Relaxed point defects in Al4MgSiAs6 (P-421m)

Each is one defect in a periodic cell, named by the atoms that it adds and removes. Nearby atoms may have rearranged, and its site needn't be the most stable one. Unless it was free, the lattice is the bulk crystal's, which may come from another functional.

Mg in place of one As atom (Al32As47Mg9Si8, charge +2, atomic moments summing to 0.4 μB), loosely relaxed in r2SCAN:
96
Lattice="11.4756 0 0 0 11.4756 0 0 0 16.7828" pbc="T T T"
Al 8.589 8.599 0.008
Al 5.73 11.457 0.009
Al 8.549 2.844 0.088
Al 2.891 2.871 0.052
Al 0.002 5.759 0.054
Al 11.454 11.421 0.084
As 4.22 1.316 1.401
As 9.919 1.31 1.424
As 1.568 4.435 1.414
As 7.219 4.43 1.386
As 4.198 7.067 1.392
As 9.922 7.088 1.401
As 1.562 10.088 1.383
As 7.288 10.155 1.388
Mg 0.011 2.878 2.724
Mg 5.743 8.611 2.732
Mg 5.74 2.861 2.776
Si 8.586 5.749 2.805
Si 2.889 5.754 2.844
Mg 11.471 8.606 2.774
Si 2.881 11.453 2.804
Si 8.601 11.466 2.849
As 1.524 1.372 4.162
As 7.257 1.373 4.216
As 4.259 4.39 4.214
As 9.98 4.389 4.161
As 1.525 7.125 4.212
As 7.255 7.127 4.19
As 4.257 10.122 4.189
As 9.984 10.121 4.216
Al 0.022 0.034 5.566
Al 5.754 0.004 5.591
Al 2.892 2.867 5.562
Al 8.645 2.886 5.566
Al 0.002 5.757 5.56
Al 5.773 5.762 5.585
Al 2.895 8.637 5.585
Al 8.615 8.621 5.593
As 4.374 1.502 6.999
As 10.099 1.487 6.995
As 1.416 4.283 6.958
As 7.206 4.293 6.989
As 4.383 7.248 6.98
As 10.114 7.238 6.998
As 7.161 10.027 7.009
As 1.428 10.07 6.99
Al 2.899 5.764 8.25
Al 2.938 0.017 8.324
Al 8.631 0.021 8.337
Al 8.628 5.802 8.323
Al 0.032 2.895 8.394
Al 5.824 2.878 8.423
Al 0.013 8.688 8.424
Al 5.767 8.633 8.46
As 4.384 4.439 9.699
As 1.572 7.246 9.702
As 7.25 1.415 9.821
As 7.251 7.169 9.812
As 4.304 10.116 9.814
As 10.025 10.115 9.821
As 1.491 1.456 9.857
As 10.069 4.355 9.858
Al 3.206 2.852 11.034
Al 11.458 6.072 11.035
Al 5.781 0.004 11.216
Al 5.78 5.792 11.216
Al 2.925 8.648 11.216
Al 8.613 8.646 11.216
Al 8.582 2.881 11.268
Al 0.015 11.448 11.268
Mg 0.431 3.294 11.663
As 4.402 1.501 12.632
As 7.1 4.263 12.625
As 4.293 7.161 12.606
As 10.108 7.266 12.635
As 7.072 9.938 12.623
As 1.396 9.967 12.627
As 10.137 1.528 12.687
Mg 2.548 5.416 13.711
Si 5.737 2.896 13.998
Si 0.027 8.604 13.998
Si 5.685 8.553 13.979
Mg 2.859 0.013 14.089
Mg 8.617 5.726 14.091
Mg 8.563 11.432 14.106
Si 0.013 2.887 14.251
As 4.292 4.215 15.305
As 1.345 7.159 15.306
As 7.044 1.556 15.421
As 7.042 7.271 15.404
As 4.402 9.911 15.403
As 10.164 9.913 15.42
As 1.338 1.488 15.537
As 10.09 4.206 15.543
Al 5.665 5.734 16.739
Al 2.864 8.533 16.738

Mg in place of one As atom (Al32As47Mg9Si8, charge +4, atomic moments summing to 0.3 μB), relaxed in r2SCAN:
96
Lattice="11.4756 0 0 0 11.4756 0 0 0 16.7828" pbc="T T T"
As 1.552 4.417 1.332
As 4.204 1.338 1.365
As 9.908 1.302 1.359
As 7.269 4.406 1.368
As 4.195 7.062 1.387
As 9.944 7.073 1.361
As 1.54 10.135 1.369
As 7.278 10.146 1.389
Mg 11.473 2.864 2.576
Mg 5.742 2.867 2.724
Si 8.558 5.795 2.727
Mg 5.737 8.607 2.721
Mg 11.474 8.608 2.723
Si 2.926 11.425 2.729
Si 2.855 5.72 2.755
Si 8.603 11.47 2.798
As 1.48 1.339 4.155
As 7.239 1.359 4.176
As 9.949 4.347 4.153
As 4.228 4.422 4.2
As 1.556 7.095 4.197
As 7.254 7.104 4.186
As 4.236 10.122 4.189
As 9.966 10.104 4.176
Al 3.206 2.606 5.352
Al 11.22 6.067 5.355
Al 8.515 2.877 5.584
Al 5.777 5.746 5.588
Al 2.877 8.644 5.588
Al 8.59 8.635 5.571
Al 0.009 11.38 5.584
Al 5.771 11.458 5.573
Mg 0.273 3.141 5.756
As 4.398 1.423 7.046
As 10.073 1.465 6.973
As 7.127 4.281 7.006
As 4.405 7.272 6.952
As 10.033 7.261 7.044
As 1.411 9.993 7.007
As 7.145 10.011 6.988
Al 8.57 5.751 8.344
Al 2.881 11.44 8.343
Al 8.557 11.427 8.404
Al 5.773 2.878 8.478
Al 0.004 8.642 8.477
Al 5.775 8.646 8.497
Al 3.177 6.051 8.615
Al 11.24 2.637 8.798
As 1.525 1.376 9.83
As 7.217 1.41 9.818
As 4.281 4.311 9.823
As 9.98 4.397 9.834
As 7.212 7.142 9.816
As 1.437 7.154 9.824
As 4.273 10.084 9.816
As 10.015 10.088 9.819
Al 5.741 0.002 11.228
Al 5.755 5.757 11.242
Al 2.885 8.628 11.241
Al 8.607 8.61 11.228
Al 2.864 2.886 11.267
Al 8.593 2.869 11.251
Al 0.015 5.735 11.268
Al 11.473 11.464 11.252
As 4.379 1.509 12.604
As 10.116 1.512 12.606
As 1.369 4.239 12.637
As 7.103 4.245 12.618
As 4.373 7.246 12.611
As 10.113 7.249 12.607
As 1.374 9.975 12.618
As 7.105 9.975 12.604
Mg 8.607 0 14.047
Si 5.741 2.868 13.973
Si 11.474 2.865 13.986
Si 5.742 8.614 13.974
Si 11.474 8.612 13.974
Mg 2.884 0.003 14.059
Mg 2.88 5.752 14.07
Mg 8.61 5.751 14.061
As 1.319 1.533 15.402
As 7.062 1.542 15.394
As 4.423 4.192 15.399
As 10.144 4.187 15.402
As 1.322 7.294 15.401
As 7.06 7.289 15.406
As 4.419 9.931 15.408
As 10.149 9.931 15.397
Al 2.875 2.859 16.74
Al 11.469 5.742 16.743
Al 8.599 2.86 16.758
Al 5.729 5.749 16.761
Al 2.881 8.597 16.762
Al 8.598 8.622 16.766
Al 5.755 11.469 16.768
Al 11.468 11.467 16.762

Mg in place of one As atom (Al32As47Mg9Si8, charge -2, atomic moments summing to 0.4 μB), loosely relaxed in r2SCAN:
96
Lattice="11.4756 0 0 0 11.4756 0 0 0 16.7828" pbc="T T T"
Al 5.754 0.009 -0.001
Al 2.879 2.883 0.013
Al 0.017 5.743 0.011
As 4.22 1.342 1.386
As 9.982 1.373 1.398
As 1.571 4.436 1.409
As 7.304 4.438 1.362
As 4.215 7.083 1.382
As 9.954 7.086 1.384
As 1.573 10.17 1.36
As 7.318 10.183 1.394
Mg 5.778 2.889 2.739
Mg 0.023 8.646 2.737
Si 2.888 0.022 2.823
Si 8.656 0.045 2.83
Mg 0.04 2.909 2.806
Si 8.632 5.755 2.821
Mg 5.762 8.629 2.752
Si 2.905 5.773 2.856
As 7.317 1.428 4.206
As 4.338 4.433 4.17
As 1.566 7.207 4.171
As 7.306 7.159 4.187
As 4.292 10.172 4.188
As 10.036 10.18 4.206
As 1.636 1.473 4.301
As 10.084 4.506 4.303
Al 0.08 0.041 5.636
Al 5.802 0.046 5.59
Al 8.656 2.945 5.637
Al 5.766 5.849 5.604
Al 2.987 8.629 5.605
Al 8.653 8.669 5.591
Al 3.055 3.112 5.835
Al 0.248 5.925 5.839
Mg 0.378 3.248 6.005
As 4.434 1.452 7.025
As 7.135 4.298 7.007
As 4.299 7.16 7.015
As 10.061 7.301 7.025
As 1.436 9.998 7.007
As 7.17 10.038 6.986
As 10.159 1.541 7.108
Al 1.941 4.811 7.727
Al 2.899 0.006 8.333
Al 8.621 5.761 8.331
Al 8.615 0.002 8.377
Al 5.716 8.577 8.38
Al 5.731 2.898 8.512
Al 0.036 8.593 8.512
Al 0.184 3.043 8.739
As 4.089 4.359 9.629
As 1.496 6.949 9.63
As 7.216 1.394 9.829
As 7.184 7.13 9.783
As 4.268 10.045 9.783
As 10.009 10.08 9.829
As 1.508 1.306 9.895
As 9.922 4.37 9.892
Al 5.626 5.686 11.072
Al 2.821 8.493 11.076
Al 2.924 2.862 11.174
Al 8.575 2.867 11.25
Al 11.473 5.787 11.177
Al 8.588 8.588 11.189
Al 5.722 11.452 11.189
Al -0.001 11.439 11.253
As 4.383 1.488 12.614
As 10.115 1.506 12.62
As 1.37 4.232 12.555
As 7.029 4.245 12.572
As 4.36 7.224 12.551
As 10.095 7.245 12.613
As 1.381 9.897 12.575
As 7.102 9.967 12.593
Si 5.727 8.591 13.933
Si 0.023 2.888 13.95
Si 5.728 2.869 13.975
Mg 2.864 5.73 14.002
Mg 8.579 5.721 14.011
Si 0.003 8.591 13.972
Mg 2.856 11.449 14.012
Mg 8.604 11.472 14.043
As 1.347 1.559 15.387
As 7.08 1.561 15.409
As 4.405 4.206 15.403
As 10.167 4.213 15.383
As 1.338 7.27 15.401
As 7.07 7.294 15.39
As 4.429 9.935 15.386
As 10.171 9.945 15.404
Al 0.026 0.025 16.779
Al 8.635 2.893 16.779
Al 5.743 5.751 16.773
Al 2.885 8.609 16.769
Al 8.621 8.62 16.781

Mg in place of one Si atom (Al32As48Mg9Si7, charge -2), relaxed in r2SCAN:
96
Lattice="11.4756 0 0 0 11.4756 0 0 0 16.7828" pbc="T T T"
Al 2.887 2.801 0.031
Al 8.587 2.934 0.032
Al 11.409 5.757 0.032
Al 0.067 11.456 0.03
As 4.242 1.315 1.449
As 9.908 1.3 1.365
As 1.568 4.435 1.366
As 7.232 4.42 1.45
As 4.195 7.065 1.377
As 1.553 10.102 1.45
As 7.281 10.146 1.378
As 9.923 7.111 1.451
Mg 11.474 2.87 2.651
Mg 5.737 8.606 2.718
Mg 5.737 2.868 2.818
Si 2.87 5.738 2.813
Si 8.592 5.751 2.831
Mg 0 8.607 2.817
Si 2.882 11.462 2.831
Si 8.606 11.474 2.813
As 1.487 1.382 4.156
As 7.256 1.35 4.216
As 4.218 4.385 4.216
As 9.986 4.357 4.158
As 1.518 7.088 4.215
As 7.228 7.116 4.198
As 4.247 10.095 4.197
As 9.957 10.125 4.216
Al 11.473 0.029 5.574
Al 2.839 2.87 5.576
Al 8.636 2.865 5.576
Al 0.003 5.708 5.575
Al 5.736 5.748 5.589
Al 2.879 8.605 5.59
Al 8.595 8.607 5.59
Al 5.738 11.464 5.588
As 4.32 1.468 6.956
As 10.087 1.479 7.007
As 1.388 4.257 7.006
As 7.155 4.268 6.956
As 4.351 7.22 6.997
As 10.076 7.188 6.957
As 1.399 10.025 6.956
As 7.123 9.994 6.997
Al 2.861 0.008 8.33
Al 2.875 5.745 8.325
Al 8.613 5.729 8.331
Al 8.599 11.468 8.325
Al 5.737 2.869 8.388
Al 0 8.607 8.387
Al 0 2.868 8.495
Al 5.738 8.606 8.481
As 7.161 1.395 9.732
As 4.313 4.342 9.733
As 1.472 7.183 9.732
As 10.002 10.03 9.733
As 1.481 1.385 9.805
As 9.994 4.351 9.804
As 7.215 7.127 9.803
As 4.26 10.085 9.802
Al 5.732 0.016 11.205
Al 8.585 2.807 11.161
Al 2.89 2.93 11.161
Al 5.742 5.721 11.205
Al 0.062 5.759 11.162
Al 2.854 8.611 11.204
Al 8.62 8.602 11.204
Al 11.413 11.453 11.163
As 10.002 1.397 12.454
As 1.472 4.341 12.453
As 4.356 1.519 12.589
As 7.119 4.218 12.589
As 4.371 7.239 12.602
As 10.125 7.227 12.587
As 1.349 9.984 12.587
As 7.104 9.974 12.602
Mg 0 2.869 13.898
Mg 8.623 0.015 14.03
Si 5.738 2.868 13.968
Mg 2.852 5.721 14.03
Si 0 8.606 13.968
Si 5.737 8.606 13.962
Mg 2.835 0.031 14.079
Mg 8.641 5.703 14.08
As 7.07 1.558 15.416
As 4.405 4.178 15.415
As 1.31 7.273 15.415
As 7.067 7.277 15.392
As 4.409 9.934 15.392
As 10.165 9.938 15.415
As 1.378 1.49 15.525
As 10.099 4.245 15.528
Al 5.739 0.008 16.778
Al 5.737 5.729 16.778
Al 2.859 8.605 16.777
Al 8.616 8.605 16.777

Mg in place of one Si atom (Al32As48Mg9Si7, charge -1, atomic moments summing to 0.5 μB), loosely relaxed in r2SCAN:
96
Lattice="11.4756 0 0 0 11.4756 0 0 0 16.7828" pbc="T T T"
Al 5.741 0.007 0.003
Al 2.893 2.812 0.05
Al 8.58 2.926 0.05
Al 5.734 5.731 0.003
Al 2.86 8.603 0.003
Al 8.613 8.609 0.004
Al 11.419 5.763 0.051
Al 0.055 11.451 0.05
As 9.905 1.299 1.375
As 1.57 4.438 1.375
As 4.195 7.065 1.381
As 7.279 10.148 1.382
As 4.244 1.315 1.451
As 7.23 4.423 1.451
As 9.92 7.113 1.452
As 1.553 10.1 1.451
Mg 11.474 2.87 2.659
Mg 5.736 8.608 2.723
Mg 5.738 2.869 2.82
Si 2.872 5.741 2.821
Si 8.592 5.751 2.834
Mg -0.001 8.606 2.819
Si 2.881 11.462 2.833
Si 8.602 11.471 2.821
As 1.489 1.381 4.157
As 7.256 1.352 4.216
As 4.219 4.385 4.216
As 9.984 4.358 4.158
As 1.518 7.089 4.215
As 7.227 7.117 4.196
As 4.246 10.097 4.197
As 9.958 10.123 4.216
Al 11.474 0.026 5.571
Al 2.842 2.87 5.574
Al 8.633 2.867 5.574
Al 0 5.711 5.571
Al 5.735 5.749 5.586
Al 2.88 8.604 5.587
Al 8.594 8.608 5.586
Al 5.74 11.463 5.586
As 4.324 1.467 6.953
As 10.085 1.477 7.001
As 1.389 4.26 7.001
As 7.151 4.269 6.954
As 4.352 7.22 6.996
As 10.075 7.192 6.953
As 1.4 10.021 6.953
As 7.124 9.992 6.997
Al 2.869 0 8.315
Al 2.875 5.744 8.317
Al 8.607 5.736 8.316
Al 8.6 11.468 8.317
Al 5.737 2.868 8.383
Al -0.001 8.606 8.383
Al 0 2.867 8.476
Al 5.738 8.606 8.478
As 7.157 1.388 9.732
As 4.318 4.349 9.732
As 1.48 7.187 9.731
As 9.995 10.025 9.732
As 1.484 1.382 9.784
As 9.992 4.352 9.784
As 7.214 7.128 9.801
As 4.261 10.084 9.8
Al 8.564 2.838 11.136
Al 2.912 2.898 11.134
Al 0.031 5.78 11.136
Al 11.444 11.43 11.135
Al 5.726 0.017 11.204
Al 5.749 5.72 11.205
Al 2.853 8.617 11.203
Al 8.623 8.595 11.204
As 10.019 1.411 12.401
As 1.457 4.323 12.401
As 4.357 1.516 12.595
As 7.119 4.221 12.596
As 4.37 7.238 12.595
As 10.122 7.226 12.595
As 1.353 9.984 12.594
As 7.105 9.974 12.594
Mg 0.001 2.866 13.947
Si 5.737 2.868 13.971
Si 0 8.606 13.971
Si 5.738 8.606 13.988
Mg 2.837 0.029 14.082
Mg 8.638 0.032 14.051
Mg 2.836 5.705 14.051
Mg 8.641 5.703 14.087
As 7.07 1.559 15.415
As 4.404 4.178 15.415
As 1.308 7.273 15.415
As 7.07 7.275 15.401
As 4.406 9.937 15.401
As 10.166 9.94 15.415
As 1.383 1.485 15.547
As 10.099 4.245 15.549

Al in place of one As atom (Al33As47Mg8Si8, charge -2), relaxed in r2SCAN:
96
Lattice="11.4756 0 0 0 11.4756 0 0 0 16.7828" pbc="T T T"
Al 2.806 2.833 0.03
Al 5.694 5.722 0.007
Al 11.43 5.685 0.028
Al 2.851 8.561 0.009
As 4.199 1.278 1.363
As 9.914 1.309 1.381
As 7.271 4.405 1.378
Al 1.586 4.464 1.386
As 4.247 7.114 1.423
As 9.876 7.073 1.363
As 1.538 10.142 1.378
As 7.273 10.148 1.368
Mg 0.002 2.867 2.678
Mg 5.687 2.878 2.716
Mg 0.009 8.556 2.713
Si 8.597 5.736 2.813
Mg 5.765 8.631 2.768
Si 2.871 11.465 2.813
Si 8.598 11.468 2.799
Si 2.893 5.761 2.862
As 1.5 1.36 4.184
As 7.234 1.379 4.171
As 4.291 4.409 4.243
As 9.968 4.364 4.184
As 7.248 7.098 4.214
As 1.541 7.16 4.239
As 4.234 10.115 4.213
As 9.983 10.101 4.169
Al 2.886 2.882 5.548
Al 0.013 5.755 5.545
Al 5.738 0.02 5.575
Al 8.601 2.885 5.577
Al 5.773 5.734 5.633
Al 2.866 8.64 5.629
Al 8.625 8.606 5.576
Al 0.018 11.467 5.571
As 4.341 1.484 6.991
As 10.086 1.475 6.969
As 1.403 4.274 6.955
As 7.158 4.264 7.038
As 4.357 7.225 7.009
As 10.09 7.208 6.989
As 1.396 10.026 7.034
As 7.139 10.009 6.971
Al 2.875 0.022 8.344
Al 8.612 0.004 8.302
Al 2.867 5.74 8.309
Al 8.628 5.746 8.345
Al 0.015 2.885 8.42
Al 5.733 2.872 8.468
Al 0.001 8.602 8.464
Al 5.751 8.622 8.458
As 1.475 1.429 9.788
As 7.217 1.386 9.782
As 4.249 4.347 9.792
As 10.039 4.35 9.788
As 1.477 7.123 9.793
As 7.211 7.141 9.8
As 4.272 10.085 9.801
As 9.993 10.084 9.782
Al -0.001 0.017 11.166
Al 5.745 0.004 11.202
Al 2.865 2.883 11.218
Al 8.623 2.873 11.163
Al 0.017 5.736 11.221
Al 5.722 5.742 11.195
Al 2.869 8.599 11.196
Al 8.607 8.613 11.201
As 7.125 4.237 12.534
As 1.365 9.999 12.541
As 4.394 1.517 12.586
As 10.098 1.495 12.565
As 1.364 4.23 12.63
As 4.33 7.205 12.617
As 10.121 7.263 12.585
As 7.088 9.959 12.597
Si 5.772 2.893 13.948
Si 11.449 2.848 13.972
Mg 8.598 5.747 14.006
Si 0.018 8.643 13.95
Si 5.713 8.585 13.962
Mg 2.875 11.474 14.009
Mg 8.602 11.474 14.038
Mg 2.833 5.706 14.171
As 1.304 1.492 15.355
As 7.051 1.521 15.39
As 4.419 4.122 15.414
As 10.091 4.178 15.353
As 1.248 7.29 15.416
As 7.037 7.257 15.384
As 4.384 9.908 15.385
As 10.126 9.925 15.393
Al 8.593 2.854 16.768
Al 8.571 8.594 16.772
Al 5.72 11.447 16.771
Al 11.462 11.465 16.77

Al in place of one As atom (Al33As47Mg8Si8, charge -1, atomic moments summing to 0.3 μB), relaxed in r2SCAN:
96
Lattice="11.4756 0 0 0 11.4756 0 0 0 16.7828" pbc="T T T"
Al 2.845 2.77 0.015
Al 5.694 5.711 0.011
Al 11.373 5.723 0.013
Al 2.841 8.564 0.01
As 9.916 1.311 1.347
Al 1.676 4.551 1.296
As 4.224 1.263 1.376
As 7.271 4.405 1.382
As 4.188 7.058 1.416
As 9.863 7.095 1.376
As 1.536 10.139 1.382
As 7.275 10.148 1.377
Mg 0 2.865 2.653
Mg 5.697 2.879 2.726
Mg 0.008 8.566 2.725
Mg 5.738 8.607 2.74
Si 8.607 0.001 2.804
Si 8.59 5.746 2.813
Si 2.879 11.459 2.811
Si 2.882 5.749 2.957
As 1.522 1.394 4.159
As 7.247 1.385 4.172
As 10.002 4.387 4.157
As 7.242 7.109 4.206
As 4.24 10.112 4.206
As 9.99 10.115 4.173
As 4.304 4.396 4.274
As 1.529 7.174 4.27
Al 0.019 0.022 5.561
Al 5.751 0.016 5.573
Al 2.895 2.879 5.582
Al 8.629 2.888 5.561
Al 5.783 5.748 5.644
Al 0.01 5.765 5.579
Al 8.621 8.619 5.575
Al 2.88 8.652 5.643
As 4.352 1.472 6.994
As 10.091 1.484 6.971
As 1.398 4.27 6.972
As 7.18 4.267 7.019
As 4.357 7.225 7.017
As 10.08 7.22 6.993
As 1.398 10.049 7.018
As 7.142 10.012 6.979
Al 8.615 0.01 8.305
Al 2.868 5.739 8.316
Al 8.628 5.749 8.349
Al 2.879 0.023 8.35
Al 0.009 2.88 8.441
Al 5.748 2.871 8.455
Al 0.001 8.619 8.454
Al 5.751 8.622 8.464
As 1.473 1.417 9.8
As 7.217 1.387 9.785
As 4.259 4.343 9.783
As 10.023 4.346 9.799
As 1.471 7.13 9.784
As 7.21 7.138 9.804
As 4.268 10.082 9.804
As 9.992 10.087 9.785
Al 5.742 0 11.2
Al 11.471 0.008 11.18
Al 2.868 2.881 11.208
Al 8.612 2.869 11.179
Al 0.012 5.737 11.209
Al 5.722 5.737 11.193
Al 2.865 8.594 11.192
Al 8.604 8.612 11.2
As 4.376 1.503 12.585
As 10.1 1.498 12.575
As 1.365 4.233 12.617
As 7.103 4.23 12.558
As 4.336 7.209 12.606
As 10.108 7.246 12.584
As 1.358 9.975 12.557
As 7.088 9.959 12.6
Si 5.746 2.872 13.947
Si -0.001 8.619 13.946
Si 11.457 2.853 13.966
Mg 8.58 5.745 14.012
Si 5.712 8.582 13.959
Mg 2.873 11.452 14.012
Mg 8.602 11.473 14.035
Mg 2.844 5.715 14.127
As 1.304 1.483 15.35
As 7.043 1.521 15.385
As 4.408 4.128 15.411
As 10.087 4.177 15.35
As 1.257 7.281 15.409
As 7.024 7.257 15.396
As 4.387 9.897 15.395
As 10.125 9.915 15.386
Al 8.578 2.858 16.756
Al 8.561 8.602 16.767
Al 5.731 11.436 16.767
Al 11.464 11.448 16.758

Si in place of one Mg atom (Al32As48Mg7Si9, charge +2), relaxed in r2SCAN:
96
Lattice="11.4756 0 0 0 11.4756 0 0 0 16.7828" pbc="T T T"
As 4.197 1.334 1.368
As 1.446 4.315 1.447
As 7.275 4.405 1.369
As 4.127 6.996 1.393
As 9.937 7.07 1.367
As 1.533 10.147 1.37
As 7.342 10.215 1.392
As 10.032 1.427 1.454
Mg 5.736 2.868 2.735
Mg 5.734 8.607 2.698
Mg 11.473 8.608 2.735
Si 2.85 0.019 2.752
Si 0 2.875 2.764
Si 8.622 5.723 2.751
Si 8.635 0.032 2.883
Si 2.835 5.706 2.888
As 1.41 1.454 4.134
As 10.055 4.281 4.136
As 7.235 1.378 4.2
As 4.238 4.359 4.201
As 1.488 7.11 4.201
As 7.275 7.071 4.159
As 4.197 10.146 4.16
As 9.983 10.107 4.199
Al 11.423 0.004 5.615
Al 8.608 2.817 5.616
Al 2.861 2.919 5.611
Al 0.049 5.732 5.611
Al 5.748 5.746 5.58
Al 2.874 8.618 5.582
Al 8.602 8.596 5.582
Al 5.724 11.471 5.581
As 4.316 1.467 6.965
As 10.078 1.472 7.029
As 1.395 4.266 7.027
As 7.154 4.274 6.965
As 4.349 7.219 6.974
As 10.071 7.186 6.965
As 1.403 10.026 6.966
As 7.124 9.995 6.97
Al 2.868 0.001 8.338
Al 8.606 5.737 8.337
Al 2.883 5.756 8.339
Al 8.588 11.458 8.337
Al 5.738 2.868 8.432
Al 11.473 8.608 8.431
Al -0.001 2.869 8.502
Al 5.737 8.607 8.461
As 1.48 1.386 9.81
As 7.198 1.394 9.783
As 4.277 4.343 9.781
As 9.992 4.351 9.81
As 1.47 7.148 9.782
As 7.211 7.131 9.794
As 4.262 10.081 9.794
As 10.001 10.069 9.783
Al 5.734 0.001 11.196
Al 2.886 2.868 11.194
Al 8.586 2.872 11.195
Al 5.738 5.737 11.196
Al 11.472 5.757 11.196
Al 2.867 8.609 11.196
Al 8.606 8.606 11.195
Al 0.001 11.457 11.197
As 4.38 1.5 12.607
As 10.102 1.498 12.57
As 1.369 4.24 12.571
As 7.091 4.238 12.609
As 4.373 7.243 12.592
As 10.104 7.251 12.607
As 1.369 9.962 12.609
As 7.101 9.971 12.59
Si 11.473 2.869 13.915
Mg 8.604 0.001 14.019
Si 5.735 2.868 13.977
Mg 2.867 5.739 14.019
Mg 8.582 5.761 14.038
Si 5.736 8.608 13.959
Si 11.474 8.606 13.976
Mg 2.891 11.453 14.039
As 1.321 1.544 15.353
As 7.082 1.542 15.414
As 4.391 4.199 15.413
As 10.149 4.193 15.354
As 1.327 7.263 15.415
As 7.047 7.297 15.425
As 4.425 9.917 15.428
As 10.146 9.952 15.412
Al 2.858 2.816 16.748
Al 0.048 0.01 16.751
Al 5.753 0.002 16.778
Al 8.614 2.92 16.752
Al 5.719 5.739 16.778
Al 11.421 5.73 16.751
Al 2.866 8.589 16.781
Al 8.605 8.626 16.777

Si in place of one Mg atom (Al32As48Mg7Si9, charge +1, atomic moments summing to 0.4 μB), relaxed in r2SCAN:
96
Lattice="11.4756 0 0 0 11.4756 0 0 0 16.7828" pbc="T T T"
Al 0.005 0.023 0.009
Al 2.845 2.861 0.009
Al 8.627 2.876 0.008
Al 11.466 5.716 0.008
As 4.192 1.335 1.368
As 7.282 4.402 1.368
As 4.222 7.093 1.386
As 9.94 7.063 1.367
As 7.25 10.12 1.386
As 1.533 10.152 1.367
As 9.947 1.343 1.51
As 1.526 4.396 1.508
Si 0.002 2.868 2.653
Mg 5.734 2.871 2.737
Mg 11.473 8.609 2.737
Si 2.836 0.031 2.76
Si 8.638 5.706 2.76
Si 2.917 5.792 2.848
Mg 5.736 8.606 2.781
Si 8.551 11.425 2.847
As 1.388 1.479 4.111
As 10.086 4.255 4.109
As 7.22 1.355 4.191
As 4.249 4.387 4.191
As 7.295 7.05 4.183
As 1.514 7.125 4.192
As 9.956 10.093 4.191
As 4.18 10.164 4.184
Al 5.716 0.005 5.588
Al 11.41 0.017 5.572
Al 8.622 2.807 5.573
Al 2.849 2.933 5.572
Al 0.061 5.721 5.57
Al 5.755 5.735 5.587
Al 2.863 8.628 5.59
Al 8.608 8.589 5.589
As 4.304 1.484 6.957
As 10.075 1.47 7.017
As 1.397 4.27 7.017
As 7.167 4.257 6.957
As 4.351 7.223 6.975
As 10.088 7.174 6.957
As 1.383 10.04 6.958
As 7.119 9.992 6.975
Al 2.855 0.014 8.324
Al 8.616 5.727 8.324
Al 2.884 5.756 8.33
Al 8.588 11.458 8.33
Al 5.737 2.869 8.422
Al 11.473 8.607 8.422
Al 11.474 2.869 8.487
Al 5.736 8.607 8.466
As 1.475 1.392 9.812
As 7.195 1.393 9.78
As 4.278 4.345 9.779
As 9.997 4.346 9.812
As 1.473 7.149 9.78
As 7.218 7.123 9.789
As 4.253 10.091 9.787
As 9.999 10.066 9.78
Al 5.727 0.006 11.195
Al 2.884 2.875 11.197
Al 8.589 2.865 11.196
Al 5.743 5.732 11.196
Al 0.002 5.755 11.197
Al 2.863 8.615 11.195
Al 8.61 8.6 11.195
Al 11.469 11.46 11.198
As 4.376 1.508 12.611
As 10.102 1.499 12.585
As 1.369 4.24 12.585
As 7.095 4.229 12.61
As 4.37 7.241 12.581
As 10.113 7.249 12.61
As 1.36 9.965 12.61
As 7.102 9.974 12.58
Si 11.473 2.869 13.944
Si 5.736 8.607 13.945
Mg 2.863 0.004 14.038
Si 5.736 2.869 13.993
Mg 2.873 5.742 14.031
Mg 8.608 5.736 14.037
Si -0.001 8.606 13.993
Mg 8.601 11.471 14.031
As 7.077 1.535 15.428
As 1.314 1.553 15.395
As 4.397 4.203 15.429
As 10.156 4.187 15.394
As 1.334 7.266 15.429
As 7.06 7.283 15.381
As 4.412 9.931 15.379
As 10.14 9.946 15.428
Al 5.742 5.758 16.778
Al 2.887 8.613 16.776
Al 8.585 8.601 16.777
Al 5.731 11.456 16.776
